Relaxed structures from a DFT study of an O vacancy near the interface of amorphous Al2O3 on amorphous SiO2

They can include metastable forms and reference structures, such as a clean host or a free molecule. Learned potentials proposed many of the starting structures, and made any amorphous part.

A reaction's end (Al52H2O147Si35), relaxed in HSE06:
236
Lattice="11 0 0 0 11 0 0 0 24.3453" pbc="T T T"
Al 5.329 1.026 0.088
Al 2.474 2.933 0.147
Al 2.383 8.454 0.06
O 2.867 6.374 0.215
Si 7.123 7.457 0.259
O 4.179 8.759 0.307
O 1.016 1.976 0.371
Si 8.89 5.202 0.435
O 4.047 2.174 0.496
Al 5.983 4.848 0.583
O 2.369 10.334 0.619
Al 0.862 0.241 0.788
Al 10.489 2.835 0.864
O 7.635 4.39 1.136
O 9.414 1.569 1.205
O 6.065 6.574 1.179
Al 9.851 7.802 1.243
O 8.092 8.347 1.255
Al 3.834 10.041 1.604
O 5.141 0.22 1.706
O 9.53 6.085 1.668
O 1.886 8.039 1.714
O 2.626 3.708 1.772
Al 2.38 6.352 1.944
O 5.425 4.12 2.064
Al 4.161 2.957 2.168
O 10.908 3.562 2.418
O 0.617 10.891 2.535
Al 8.494 1.288 2.595
O 10.525 8.554 2.617
Al 7.406 9.117 2.837
O 7.479 10.859 2.795
O 1.183 5.557 2.94
Al 5.429 6.798 2.919
O 5.798 8.484 2.944
Al 1.261 9.221 2.893
Al 7.119 4.131 2.992
Al 10.312 5.17 2.993
O 7.069 2.294 3.099
Al 1.512 3.708 3.195
O 3.685 6.455 3.191
O 3.077 9.901 3.18
Al 5.912 0.88 3.25
O 4.399 2.001 3.62
O 8.744 4.411 3.684
Al 0.31 0.903 3.945
O 1.645 2.023 3.903
O 6.35 5.625 3.924
O 9.584 1.365 3.99
O 8.384 8.4 4.085
O 10.167 6.277 4.336
Al 10.196 8.006 4.338
O 2.757 4.09 4.433
O 0.979 8.567 4.526
Al 3.857 10.305 4.691
O 5.538 10.855 4.678
Al 3.033 5.77 4.784
Al 3.141 2.354 4.985
Al 9.121 5.195 5.343
Al 9.396 2.37 5.435
O 10.86 3.305 5.427
O 0.235 10.908 5.466
O 2.977 0.546 5.601
O 3.556 8.818 5.617
O 4.401 5.725 5.832
Al 6.213 5.947 5.757
Al 7.884 8.22 5.794
O 7.994 6.395 6.006
Al 1.875 8.338 5.976
O 8.364 3.653 6.062
O 1.993 6.599 6.128
O 6.101 7.739 6.145
O 7.966 10.042 6.107
Al 6.498 0.035 6.224
O 9.828 8.352 6.182
Al 9.684 10.427 6.447
Al 1.585 0.154 6.594
O 6.558 1.671 6.607
O 3.513 2.971 6.679
O 10.291 5.479 6.723
O 9.478 1.23 6.756
Al 4.727 8.526 6.885
Al 10.965 3.924 7.032
O 6.089 4.596 7.009
Al 7.099 3.173 7.155
Al 4.331 4.549 7.268
O 5.594 9.998 7.259
O 1.683 9.516 7.354
Al 9.808 6.907 7.612
O 1.259 1.456 7.707
O 1.533 4.233 7.683
Al 1.826 5.943 7.841
Al 2.508 2.812 8.243
O 10.114 10.477 8.186
Al 10.5 1.309 8.335
O 3.524 5.855 8.337
O 10.114 3.105 8.378
O 0.45 6.958 8.463
O 8.764 8.114 8.519
O 3.986 8.739 8.513
O 8.709 5.694 8.742
O 7.343 3.301 8.957
O 4.247 3.599 8.967
Al 2.42 9.372 9.017
Al 5.702 9.589 8.996
Al 8.933 9.703 9.23
Al 8.963 4.047 9.336
O 7.313 10.359 9.335
Al 7.746 6.994 9.405
O 6.208 7.887 9.589
O 5.05 0.086 9.726
Al 5.814 3.623 9.844
O 1.927 2.725 9.932
O 2.419 10.848 9.963
Al 3.694 5.315 10.122
O 10.827 1.024 10.17
O 1.731 5.443 10.178
Al 0.654 6.868 10.246
O 1.869 8.202 10.308
O 5.589 5.264 10.393
Al 6.66 0.607 10.528
Al 1.578 1.234 10.798
O 9.527 9.856 10.836
O 8.286 1.197 10.917
O 9.748 4.154 10.885
O 5.91 2.367 11.107
O 7.759 6.726 11.131
O 3.973 6.858 11.088
Al 4.01 10.803 11.107
Si 9.651 0.402 11.2
Al 5.827 6.94 11.178
O 10.295 7.24 11.201
Al 1.516 3.949 11.278
Si 2.909 7.962 11.618
O 3.321 4.141 11.679
O 3.652 9.308 11.879
O 5.804 10.87 11.95
O 3.089 0.979 12.048
O 0.935 2.36 12.168
O 7.568 3.942 12.24
Si 9.022 7.05 12.155
Si 9.144 4.269 12.38
Si 6.43 2.904 12.607
O 0.911 4.931 12.622
O 10.19 0.614 12.707
O 5.948 7.741 12.725
O 1.989 7.35 12.777
O 9.234 5.724 13.047
O 8.508 8.19 13.178
Si 10.783 2.009 13.29
O 5.304 3.805 13.337
Si 3.706 4.006 13.273
O 9.713 3.177 13.387
Si 6.074 0.186 13.512
O 6.858 1.625 13.51
Si 1.655 5.958 13.58
Si 3.235 1.099 13.68
Si 6.989 8.324 13.789
O 3.093 2.678 13.991
O 3.096 5.297 14.037
O 4.638 0.49 14.181
O 6.807 9.922 14.159
O 2.121 0.197 14.401
O 0.184 1.783 14.823
O 0.727 6.36 14.819
O 6.833 7.525 15.189
Si 1.055 0.637 15.534
O 0.197 10.39 16.017
Si 0.03 6.528 16.245
O 10.424 8.009 16.439
O 9.811 5.511 16.547
H 7.266 10.741 16.71
O 1.821 1.256 16.787
Si 6.549 7.5 16.776
O 5.256 6.594 17.177
Si 10.703 9.401 17.19
H 6.327 8.858 17.275
O 1.139 6.247 17.373
O 7.778 6.834 17.562
O 8.613 1.616 17.666
O 1.46 3.648 17.712
Si 8.137 0.057 17.839
Si 8.858 5.701 17.849
O 3.228 8.074 17.849
O 9.382 10.023 17.868
Si 1.762 2.13 18.117
O 8.18 4.263 18.101
Si 1.708 5.108 18.344
Si 4.135 6.793 18.304
O 0.813 9.154 18.338
O 3.278 5.431 18.47
Si 8.143 2.783 18.693
O 3.203 2.01 18.843
Si 2.316 8.948 18.863
O 2.955 10.404 19.049
O 9.689 6.227 19.143
O 0.687 1.503 19.178
O 6.618 2.439 19.156
O 7.32 10.953 19.262
Si 3.377 0.738 19.832
O 0.954 5.128 19.771
O 4.698 7.118 19.81
Si 6.421 1.077 20.026
O 9.117 2.636 19.974
O 4.908 0.596 20.201
O 2.38 8.15 20.28
Si 10.612 5.784 20.398
Si 0.789 1.339 20.802
Si 3.68 7.513 21.021
O 2.36 0.99 21.098
O 9.717 4.783 21.298
O 10.812 0.227 21.416
Si 9.725 3.191 21.358
O 0.082 6.878 21.441
O 6.844 1.395 21.523
O 0.271 2.706 21.495
O 3.331 6.241 21.941
O 4.38 8.624 21.968
O 9.933 8.975 22.161
O 8.834 2.656 22.586
Si 10.03 10.499 22.642
Si 0.058 7.917 22.652
Si 7.759 1.471 22.827
O 8.547 0.07 22.895
O 1.557 8.444 22.922
O 2.484 4.1 23.266
Si 3.411 5.403 23.314
Si 5.056 9.18 23.296
O 5.122 10.754 23.309
O 6.466 8.405 23.521
O 4.946 4.958 23.601
O 8.018 6.285 23.893
O 10.795 10.499 24.047
O 6.82 1.8 24.095
O 10.561 7.4 24.101
O 10.013 4.231 24.267
